Relaxed structures from a DFT study of Zn on Al's site in In3AlAs4 (P-43m)

They can include metastable forms and reference structures, such as a clean host or a free molecule. Learned potentials proposed many of the starting structures, and made any amorphous part.

A periodic cell (Al5As24In18Zn, charge -1), relaxed in r2SCAN+rVV10:
48
Lattice="-5.9727 -5.9727 5.9727 -5.9727 5.9727 5.9727 -5.9727 0 -11.9455" pbc="T T T"
As -7.398 1.426 -7.418
In -8.973 -2.995 -5.955
Al -5.97 0.003 -5.987
In -8.968 2.992 -6.015
Zn -11.945 5.964 -5.958
As -10.531 -4.547 -4.555
As -7.401 -1.42 -4.548
As -10.52 1.446 -4.547
As -4.546 1.433 -4.548
In -11.921 -2.988 -2.998
In -5.972 -2.973 -2.982
In -8.967 0.011 -2.996
In -2.967 0.038 -2.976
In -11.986 2.991 -2.994
As -10.522 -1.411 -1.424
As -4.526 -1.425 -1.433
As -13.386 1.422 -1.424
As -7.401 1.434 -1.437
As -10.517 4.541 -1.444
In -8.963 -2.976 -0.003
Al -11.959 0.005 0.013
Al -5.963 0.004 -0.009
In -8.963 2.991 -0.004
As -13.398 -1.426 1.431
As -7.4 -1.416 1.423
As -1.42 -1.42 1.416
As -10.517 1.434 1.437
As -4.532 1.425 1.421
As -7.407 4.537 1.44
In -11.953 -2.972 2.975
In -5.999 -2.992 2.995
In -14.95 0.041 2.977
In -8.951 0.009 2.995
In -2.979 -0.029 2.976
In -5.932 2.995 2.991
As -10.523 -1.42 4.543
As -4.55 -1.43 4.545
As -13.371 1.433 4.55
As -7.395 1.443 4.542
As -7.38 -4.556 4.556
In -8.946 -3.001 5.938
Al -11.95 0.001 5.988
Al -5.975 -0.001 5.976
In -8.951 2.99 6.001
As -7.404 -1.436 7.397
As -10.518 1.427 7.413
In -8.969 -0.03 8.968
As -10.531 -1.413 10.529

A periodic cell (Al11As48In36Zn, charge -1), relaxed in r2SCAN+rVV10:
96
Lattice="5.9727 11.9455 5.9727 5.9727 5.9727 -11.9455 -5.9727 11.9455 -5.9727" pbc="T T T"
Zn 0.005 17.915 -17.91
As 1.427 16.49 -13.385
In 2.981 14.935 -11.955
Al -0.002 17.915 -11.956
Al 0.002 11.942 -11.946
In 2.989 20.909 -11.948
As 4.546 10.506 -10.519
As 1.43 13.373 -10.518
As -1.429 16.489 -10.52
As 4.546 16.485 -10.52
As 1.427 19.345 -10.521
As 4.548 22.468 -10.517
In 6.002 8.95 -8.968
In 2.991 11.937 -8.966
In -0.009 14.922 -8.959
In 5.983 14.935 -8.953
In 2.991 17.92 -8.962
In 0.001 20.904 -8.958
In 5.979 20.908 -8.96
In 2.987 23.895 -8.955
In 5.942 26.887 -8.97
As 4.545 7.399 -7.412
As 1.427 10.516 -7.402
As 7.399 10.527 -7.394
As -1.439 13.372 -7.401
As 4.545 13.371 -7.402
As 1.43 16.485 -7.408
As 7.415 16.489 -7.4
As 4.551 19.345 -7.401
As 1.429 22.462 -7.396
As 7.401 22.469 -7.4
As 4.546 25.316 -7.391
Al 0 5.969 -5.971
In 2.987 8.95 -5.982
Al -0.009 11.942 -5.975
Al 5.97 11.944 -5.964
In 2.989 14.931 -5.972
Al 0.009 17.916 -5.977
Al 5.988 17.916 -5.972
In 2.995 20.905 -5.969
In 8.973 20.892 -6.004
In -2.995 14.922 -5.944
In 8.973 14.942 -5.94
As 1.432 19.342 -4.552
As 1.427 7.401 -4.543
As -1.439 10.518 -4.547
As 4.538 10.512 -4.544
As -4.548 13.372 -4.548
As 1.424 13.373 -4.546
As 7.394 13.37 -4.541
As -1.421 16.5 -4.548
As 4.55 16.49 -4.545
As 10.524 16.496 -4.548
As 7.415 19.345 -4.545
As 4.556 22.463 -4.547
In 2.98 5.965 -2.982
In -0.01 8.962 -2.993
In 2.984 11.947 -2.983
In -2.998 11.975 -2.999
In -0.002 14.937 -2.984
In 5.977 14.932 -2.979
In -2.978 17.925 -2.979
In 2.992 17.922 -2.986
In 8.97 17.887 -2.997
In 0.033 20.916 -2.974
In 5.979 20.895 -2.994
In 2.976 23.859 -2.976
As 1.427 4.533 -1.427
As -1.428 7.398 -1.428
As 4.544 7.398 -1.429
As 1.427 10.512 -1.427
As -1.424 13.372 -1.424
As 4.545 13.372 -1.422
As 1.429 16.494 -1.426
As 7.4 16.49 -1.418
As 4.555 19.343 -1.427
As -1.425 19.36 -1.426
As 1.425 22.469 -1.421
Al 0.001 5.962 0
In 2.994 8.962 0.01
Al 0.002 11.945 0.001
Al 5.975 11.943 0.014
In 2.986 14.935 0.005
In 8.953 14.922 0.005
Al 0.003 17.93 0.002
In 2.977 20.915 -0.032
As 1.428 7.397 1.428
As 4.547 10.517 1.441
As 1.425 13.37 1.424
As 7.401 13.372 1.442
As 4.546 16.497 1.427
As 1.429 19.361 1.428
In 3.002 11.977 3.001
In 5.942 14.919 2.998
In 2.98 17.924 2.979
As 4.555 13.366 4.554

A periodic cell (Al5As24In18Zn, charge -1), relaxed in HSE06:
48
Lattice="-5.9727 -5.9727 5.9727 -5.9727 5.9727 5.9727 -5.9727 0 -11.9455" pbc="T T T"
Zn -5.974 -0.002 -11.938
As -7.399 1.427 -7.42
Al -5.971 0.006 -5.985
In -8.967 2.987 -6.012
In -8.973 -2.993 -5.95
As -10.516 -4.538 -4.538
As -7.399 -1.421 -4.545
As -10.516 1.442 -4.542
As -4.545 1.438 -4.548
In -11.923 -2.986 -2.998
In -5.971 -2.972 -2.981
In -8.965 0.006 -2.994
In -2.974 0.03 -2.982
In -11.981 2.989 -2.991
As -10.521 -1.415 -1.424
As -4.529 -1.428 -1.432
As -13.389 1.427 -1.425
As -7.403 1.438 -1.439
As -10.515 4.539 -1.44
In -8.961 -2.975 -0.002
Al -11.959 0.007 0.01
Al -5.964 0.007 -0.008
In -8.96 2.993 -0.003
As -13.393 -1.431 1.43
As -7.401 -1.417 1.423
As -10.516 1.439 1.436
As -4.53 1.428 1.422
As -7.406 4.537 1.438
In -11.948 -2.972 2.978
In -5.996 -2.988 2.993
In -14.944 0.03 2.98
In -8.955 0.007 2.991
In -2.98 -0.033 2.974
In -5.937 2.99 2.988
As -7.4 -4.54 4.536
As -10.522 -1.419 4.544
As -4.546 -1.431 4.546
As -13.374 1.438 4.546
As -7.403 1.443 4.539
As -4.548 4.543 4.544
In -8.947 -2.994 5.941
Al -11.951 0.005 5.986
Al -5.974 0.003 5.973
In -8.955 2.987 6.004
As -7.403 -1.432 7.397
As -10.518 1.427 7.417
As -7.402 4.539 7.401
In -8.968 -0.034 8.968

A periodic cell (Al5As24In18Zn, net moment 1 μB), relaxed in HSE06:
48
Lattice="-5.9727 -5.9727 5.9727 -5.9727 5.9727 5.9727 -5.9727 0 -11.9455" pbc="T T T"
As -10.517 -1.424 -7.399
As -7.398 1.43 -7.419
In -8.967 -2.991 -5.957
Al -5.973 0.006 -5.984
In -8.972 2.973 -6.013
As -10.519 -4.522 -4.542
As -7.396 -1.416 -4.541
As -10.516 1.441 -4.541
As -4.54 1.44 -4.547
In -11.931 -2.986 -2.995
In -5.967 -2.978 -2.978
In -8.96 0.006 -2.987
In -2.976 0.014 -2.979
In -11.98 2.975 -2.992
As -10.52 -1.409 -1.423
As -4.527 -1.426 -1.422
As -13.396 1.43 -1.429
As -7.396 1.439 -1.433
As -10.521 4.543 -1.44
In -8.96 -2.977 -0.003
Al -11.965 0.01 0.001
Al -5.958 0.01 -0.001
In -8.961 2.985 -0.003
As -13.395 -1.428 1.421
As -7.401 -1.411 1.422
As -1.427 -1.425 1.428
As -10.524 1.439 1.431
As -4.523 1.43 1.427
As -7.4 4.541 1.44
In -11.951 -2.979 2.975
In -5.986 -2.985 2.991
In -14.944 0.014 2.977
In -8.961 0.005 2.985
In -2.977 -0.034 2.978
In -5.937 2.975 2.99
As -7.397 -4.524 4.539
As -10.526 -1.415 4.539
As -13.379 1.439 4.544
As -7.403 1.441 4.538
In -8.951 -2.993 5.948
Al -11.949 0.006 5.985
Al -5.974 0 5.973
In -8.948 2.973 6.006
Zn -5.974 5.963 5.976
As -7.405 -1.425 7.397
As -10.521 1.43 7.415
In -8.971 -0.032 8.964
As -10.522 -1.421 10.518

A periodic cell (Al5As24In18Zn, charge -1), relaxed in DD-RSH-CAM:
48
Lattice="-5.9727 -5.9727 5.9727 -5.9727 5.9727 5.9727 -5.9727 0 -11.9455" pbc="T T T"
Zn -5.974 -0.002 -11.937
As -7.395 1.423 -7.419
Al -5.969 0.005 -5.987
In -8.963 2.983 -6.012
In -8.969 -2.989 -5.95
As -4.55 1.437 -4.553
As -10.511 -4.532 -4.533
As -7.394 -1.416 -4.547
As -10.519 1.44 -4.544
In -11.922 -2.982 -2.994
In -5.971 -2.972 -2.981
In -8.965 0.006 -2.994
In -2.978 0.03 -2.985
In -11.981 2.985 -2.987
As -10.523 -1.409 -1.418
As -4.531 -1.426 -1.43
As -13.387 1.422 -1.42
As -7.401 1.435 -1.436
As -10.517 4.541 -1.438
In -8.961 -2.975 -0.003
Al -11.959 0.007 0.013
Al -5.963 0.007 -0.011
In -8.961 2.992 -0.003
As -13.391 -1.429 1.428
As -7.4 -1.412 1.417
As -10.519 1.436 1.434
As -4.532 1.424 1.417
As -7.404 4.538 1.436
In -11.948 -2.973 2.978
In -5.996 -2.984 2.99
In -14.941 0.031 2.983
In -8.955 0.006 2.991
In -2.983 -0.033 2.977
In -5.937 2.987 2.984
As -7.405 -4.534 4.531
As -10.527 -1.415 4.545
As -7.4 1.44 4.541
As -4.542 4.537 4.539
As -4.55 -1.429 4.55
As -13.369 1.437 4.551
In -8.951 -2.991 5.941
Al -11.952 0.004 5.988
Al -5.974 0.004 5.973
In -8.958 2.984 6.003
As -7.399 -1.43 7.392
As -10.523 1.423 7.415
As -7.408 4.533 7.406
In -8.965 -0.034 8.965

A periodic cell (Al5As24In18Zn, net moment 1 μB), relaxed in DD-RSH-CAM:
48
Lattice="-5.9727 -5.9727 5.9727 -5.9727 5.9727 5.9727 -5.9727 0 -11.9455" pbc="T T T"
As -10.522 -1.422 -7.394
As -7.393 1.426 -7.417
In -8.964 -2.988 -5.955
Al -5.971 0.005 -5.985
In -8.969 2.97 -6.013
Zn -11.947 5.966 -5.969
As -4.545 1.438 -4.551
As -10.513 -4.517 -4.535
As -7.391 -1.411 -4.543
As -10.518 1.438 -4.544
In -11.929 -2.982 -2.992
In -5.967 -2.979 -2.978
In -8.96 0.006 -2.987
In -2.979 0.016 -2.983
In -11.98 2.972 -2.989
As -10.522 -1.403 -1.417
As -4.53 -1.424 -1.421
As -13.393 1.425 -1.424
As -7.394 1.437 -1.431
As -10.522 4.545 -1.438
In -8.96 -2.978 -0.003
Al -11.965 0.01 0.005
Al -5.958 0.01 -0.004
In -8.961 2.984 -0.003
As -13.392 -1.426 1.42
As -7.399 -1.405 1.416
As -1.432 -1.431 1.433
As -10.526 1.436 1.429
As -4.525 1.426 1.422
As -7.399 4.542 1.438
In -11.951 -2.98 2.975
In -5.988 -2.982 2.987
In -14.941 0.015 2.981
In -8.96 0.005 2.985
In -2.98 -0.034 2.981
In -5.937 2.972 2.986
As -7.404 -4.518 4.532
As -10.532 -1.41 4.541
As -13.374 1.437 4.549
As -7.4 1.438 4.54
In -8.955 -2.99 5.946
Al -11.951 0.005 5.986
Al -5.974 0.001 5.973
In -8.951 2.97 6.006
As -7.4 -1.423 7.393
As -10.526 1.426 7.413
In -8.968 -0.032 8.961
As -10.517 -1.426 10.513
